Relaxed structures: C2/c Nb2O5(100) on P21/c Bi2O3(010)

3 cells of Nb2O5(100) on 2 of Bi2O3(010), with [01-1] along [101]; the film is strained by +2.7% and −3.1% in the plane and +0.1% along its normal. The learned potential PET-MAD placed the film on the substrate, for up to three pairs of terminations. DFT then relaxed up to 6 Å on each side of the interface, with the rest of the substrate held and the rest of the film rigid, and the same atoms of each slab alone.

The interface (40 Bi, 36 Nb and 150 O atoms), relaxed in r2SCAN+rVV10:
226
Lattice="-2.9983 6.8692 0 -8.7405 -6.8692 0 0 0 51.84" pbc="T T F"
O -8.21 -2.061 6.534
O -5.339 4.808 6.534
Bi -6.377 -1.073 6.597
Bi -3.506 5.796 6.597
O -5.357 -2.629 7.591
O -2.486 4.24 7.591
Bi -8.308 1.818 7.727
Bi -2.438 1.818 7.727
O -10.24 0.028 7.874
O -4.371 0.028 7.874
O -7.157 -0.113 8.342
O -1.288 -0.113 8.342
Bi -9.274 -2.022 8.364
Bi -3.404 -2.022 8.364
O -9.299 -4.359 8.482
O -6.428 2.51 8.482
Bi -8.225 -6.011 9.544
Bi -5.354 0.858 9.544
O -6.234 -4.846 9.6
O -3.363 2.023 9.6
Bi -6.779 -2.48 10.648
O -10.747 -1.4 10.553
O -4.878 -1.4 10.553
Bi -3.908 4.389 10.648
O -7.78 -0.859 11.75
O -1.91 -0.859 11.75
Bi -7.925 1.535 11.765
Bi -2.056 1.535 11.765
O -8.689 -3.513 11.878
O -5.818 3.356 11.878
O -5.921 -3.356 12.393
O -3.05 3.513 12.393
Bi -9.683 -1.535 12.505
Bi -3.814 -1.535 12.505
O -9.829 0.859 12.52
O -3.959 0.859 12.52
Bi -7.825 -4.363 13.643
Bi -4.954 2.506 13.643
O -6.9 1.423 13.756
O -1.03 1.423 13.756
O -8.335 -2.012 14.544
O -5.464 4.857 14.544
Bi -6.389 -0.928 14.657
Bi -3.518 5.941 14.657
O -5.395 -2.576 15.779
Bi -8.248 1.9 15.794
Bi -2.378 1.9 15.794
O -2.524 4.293 15.779
O -10.354 0.079 15.907
O -4.485 0.079 15.907
O -7.254 -0.079 16.421
O -1.384 -0.079 16.421
O -9.215 -4.294 16.549
Bi -9.361 -1.9 16.534
Bi -3.491 -1.9 16.534
O -6.344 2.576 16.549
Bi -8.221 -5.941 17.671
Bi -5.35 0.928 17.671
O -6.275 -4.857 17.785
O -3.404 2.012 17.785
O -10.708 -1.423 18.573
O -4.839 -1.423 18.573
Bi -6.785 -2.506 18.686
Bi -3.914 4.363 18.686
O -7.78 -0.859 19.808
O -1.91 -0.859 19.808
Bi -7.925 1.535 19.823
Bi -2.056 1.535 19.823
O -8.689 -3.513 19.936
O -5.818 3.356 19.936
O -5.921 -3.356 20.45
Bi -9.69 -1.534 20.525
O -3.956 0.854 20.54
O -3.05 3.513 20.45
Bi -3.799 -1.545 20.552
O -9.854 0.85 20.557
Bi -7.877 -4.399 21.691
Bi -4.944 2.482 21.69
O -6.86 1.407 21.76
O -1.122 1.476 21.844
Bi -6.413 -0.889 22.648
O -8.314 -2.027 22.733
O -5.393 4.786 22.663
Bi -3.358 5.896 22.757
O -5.215 -2.47 23.636
Bi -8.381 2.233 23.821
O -4.502 0.118 23.902
Bi -2.313 1.864 23.904
O -2.439 4.272 23.87
O -10.313 -0.02 23.953
O -1.468 -0.163 24.326
O -9.124 -4.315 24.401
Bi -3.319 -1.737 24.542
O -7.226 -0.094 24.486
Bi -9.284 -1.924 24.631
O -6.413 2.622 24.65
O -6.542 -4.382 25.53
Bi -5.681 0.875 25.542
Bi -8.142 -5.712 25.743
O -2.533 1.534 26.165
O -9.04 -4.053 27.48
O -2.359 -1.842 27.626
O -7.255 0.44 27.662
O -3.084 3.694 27.684
O -4.895 -0.92 27.791
O -9.869 1.319 27.939
Nb -2.17 2.084 27.869
O -10.444 -1.116 28.154
O -5.592 -3.315 28.331
O -1.037 0.374 28.352
Nb -3.839 -2.602 28.54
Nb -3.588 5.453 28.472
Nb -7.441 -3.751 28.552
Nb -8.804 -0.164 28.571
O -6.036 2.562 28.556
O -7.938 -1.917 28.698
Nb -5.438 0.626 28.695
O -3.678 1.223 28.763
O -1.886 2.7 30.197
O -7.731 -4.26 30.318
O -3.736 -1.942 30.29
O -8.67 0.448 30.333
O -3.865 4.977 30.252
O -5.882 0.13 30.41
O -6.134 -2.567 31.641
O -8.844 -1.945 31.648
O -4.247 1.994 31.576
O -6.95 2.6 31.648
O -11.035 -0.239 31.651
O -1.994 0.32 31.655
Nb -2.428 2.365 31.855
Nb -7.905 -3.415 32.045
Nb -4.036 5.717 32.044
Nb -4.412 -2.238 32.069
Nb -9.307 0.072 32.095
Nb -5.929 1.188 32.069
O -6.527 -5.027 32.844
O -9.278 -4.57 32.818
O -4.606 -0.486 32.836
O -2.691 4.137 32.799
O -5.438 4.567 32.834
O -7.356 0.006 32.871
O -4.663 -3.177 33.941
O -7.404 -2.712 33.948
O -9.575 -0.888 33.941
O -0.577 -0.422 33.948
O -2.749 1.402 33.941
O -5.49 1.867 33.948
Nb -7.604 -0.944 34.744
Nb -0.778 1.346 34.744
Nb -5.691 3.636 34.744
Nb -6.037 -4.32 34.754
Nb -4.123 0.259 34.754
Nb -2.209 4.839 34.754
O -7.787 -5.203 35.145
O -9.998 -3.502 35.125
O -3.171 -1.213 35.125
O -5.873 -0.623 35.145
O -8.084 1.077 35.125
O -3.959 3.956 35.145
O -6.191 -3.464 36.478
O -8.256 -1.32 36.479
O -11.104 -1.174 36.478
O -1.429 0.97 36.479
O -4.277 1.116 36.478
O -6.342 3.26 36.479
O -8.576 -4.159 37.81
O -4.454 -1.285 37.836
O -6.662 0.42 37.81
O -9.367 1.005 37.836
O -2.54 3.295 37.836
O -4.748 5 37.81
Nb -6.845 -3.844 38.212
Nb -8.409 -0.465 38.205
Nb -4.931 0.736 38.212
Nb -1.583 1.824 38.205
Nb -6.495 4.114 38.205
Nb -3.016 5.315 38.212
O -7.045 -2.076 39.006
O -9.787 -1.608 39.019
O -0.219 0.214 39.006
O -2.961 0.681 39.019
O -5.131 2.503 39.006
O -7.873 2.971 39.019
O -7.089 -4.782 40.114
O -9.83 -4.317 40.121
O -3.004 -2.027 40.121
O -5.175 -0.203 40.114
O -7.916 0.262 40.121
O -3.261 4.377 40.114
Nb -8.456 -5.942 40.928
Nb -10.024 -2.553 40.895
Nb -6.542 -1.363 40.928
Nb -3.198 -0.263 40.895
Nb -8.11 2.026 40.895
Nb -4.628 3.217 40.928
O -5.58 -2.819 41.306
O -8.295 -2.239 41.316
O -10.493 -0.529 41.306
O -1.469 0.05 41.316
O -3.666 1.761 41.306
O -6.381 2.34 41.316
O -3.846 -0.614 42.645
O -8.758 1.676 42.645
O -1.931 3.965 42.645
O -8.64 -5.132 42.665
O -6.726 -0.553 42.665
O -4.812 4.027 42.665
O -6.5 -2.947 44.43
Nb -10.559 -2.317 44.441
O -11.412 -0.657 44.43
Nb -3.733 -0.027 44.441
O -4.586 1.632 44.43
Nb -8.645 2.263 44.441
Nb -8.929 -5.544 44.477
Nb -7.015 -0.964 44.477
Nb -5.101 3.615 44.477
O -8.835 -1.561 44.686
O -2.008 0.729 44.686
O -6.921 3.019 44.686
O -9.527 -3.931 45.151
O -2.701 -1.641 45.151
O -7.613 0.649 45.151
O -7.187 -5.378 45.298
O -5.273 -0.798 45.298
O -3.359 3.781 45.298

The strained slab of C2/c Nb2O5(100) alone (36 Nb and 90 O atoms), relaxed in r2SCAN+rVV10:
126
Lattice="-2.9983 6.8692 0 -8.7405 -6.8692 0 0 0 30.72" pbc="T T F"
O -5.295 5.032 6.54
O -9.103 -4.084 6.551
O -7.188 0.509 6.562
O -2.972 3.652 6.645
O -4.883 -0.997 6.716
O -9.805 1.368 6.677
O -5.537 -3.373 7.194
O -10.441 -1.095 7.232
O -3.631 1.21 7.292
Nb -7.43 -3.671 7.397
Nb -3.795 -2.622 7.422
O -7.871 -1.879 7.448
Nb -8.845 -0.032 7.364
O -1.065 0.388 7.358
Nb -5.448 0.592 7.407
Nb -2.031 2.243 7.355
Nb -3.591 5.476 7.375
O -5.953 2.613 7.524
O -7.723 -4.218 9.182
O -3.728 -1.932 9.202
O -5.79 0.234 9.231
O -8.683 0.468 9.191
O -1.858 2.746 9.182
O -3.885 4.959 9.166
O -6.125 -2.556 10.537
O -8.833 -1.95 10.542
O -11.038 -0.256 10.543
O -2.009 0.335 10.541
O -4.214 2.025 10.527
O -6.925 2.597 10.549
Nb -7.879 -3.423 10.916
Nb -4.389 -2.238 10.942
Nb -9.3 0.066 10.937
Nb -5.956 1.135 10.915
Nb -2.478 2.352 10.931
Nb -4.049 5.733 10.913
O -6.512 -5.038 11.723
O -9.259 -4.577 11.729
O -4.587 -0.467 11.726
O -7.345 -0.003 11.739
O -2.684 4.117 11.715
O -5.421 4.578 11.733
O -4.649 -3.178 12.832
O -7.39 -2.713 12.839
O -9.562 -0.888 12.832
O -0.564 -0.423 12.839
O -2.735 1.401 12.832
O -5.476 1.867 12.839
Nb -6.023 -4.321 13.645
Nb -7.591 -0.944 13.635
Nb -4.109 0.259 13.645
Nb -0.764 1.345 13.635
Nb -5.677 3.635 13.635
Nb -2.195 4.838 13.645
O -7.774 -5.204 14.036
O -9.984 -3.503 14.015
O -3.158 -1.213 14.015
O -5.86 -0.624 14.036
O -8.07 1.076 14.015
O -3.946 3.955 14.036
O -6.177 -3.464 15.369
O -8.242 -1.32 15.37
O -11.09 -1.175 15.369
O -1.416 0.969 15.37
O -4.263 1.115 15.369
O -6.328 3.259 15.37
O -8.562 -4.16 16.701
O -4.441 -1.285 16.727
O -6.648 0.42 16.701
O -9.353 1.004 16.727
O -2.526 3.294 16.727
O -4.734 4.999 16.701
Nb -6.831 -3.844 17.103
Nb -8.396 -0.466 17.096
Nb -4.917 0.735 17.103
Nb -1.569 1.824 17.096
Nb -6.481 4.113 17.096
Nb -3.003 5.315 17.103
O -7.031 -2.077 17.897
O -9.773 -1.609 17.909
O -0.205 0.213 17.897
O -2.947 0.681 17.909
O -5.117 2.503 17.897
O -7.859 2.97 17.909
O -7.076 -4.783 19.004
O -9.816 -4.318 19.012
O -2.99 -2.028 19.012
O -5.162 -0.203 19.004
O -7.902 0.262 19.012
O -3.247 4.376 19.004
Nb -8.442 -5.943 19.819
Nb -10.01 -2.554 19.786
Nb -6.528 -1.363 19.819
Nb -3.184 -0.264 19.786
Nb -8.096 2.026 19.786
Nb -4.614 3.216 19.819
O -5.567 -2.819 20.197
O -8.281 -2.24 20.206
O -10.479 -0.529 20.197
O -1.455 0.05 20.206
O -3.653 1.76 20.197
O -6.367 2.339 20.206
O -3.832 -0.615 21.536
O -8.744 1.675 21.536
O -1.918 3.965 21.536
O -8.627 -5.133 21.556
O -6.712 -0.553 21.556
O -4.798 4.026 21.556
O -6.486 -2.948 23.321
Nb -10.546 -2.317 23.332
O -11.399 -0.658 23.321
Nb -3.719 -0.028 23.332
O -4.572 1.632 23.321
Nb -8.632 2.262 23.332
Nb -8.915 -5.545 23.368
Nb -7.001 -0.965 23.368
Nb -5.087 3.614 23.368
O -8.821 -1.562 23.577
O -1.994 0.728 23.577
O -6.907 3.018 23.577
O -9.514 -3.931 24.041
O -2.687 -1.641 24.041
O -7.599 0.648 24.041
O -7.173 -5.379 24.188
O -5.259 -0.799 24.188
O -3.345 3.78 24.188
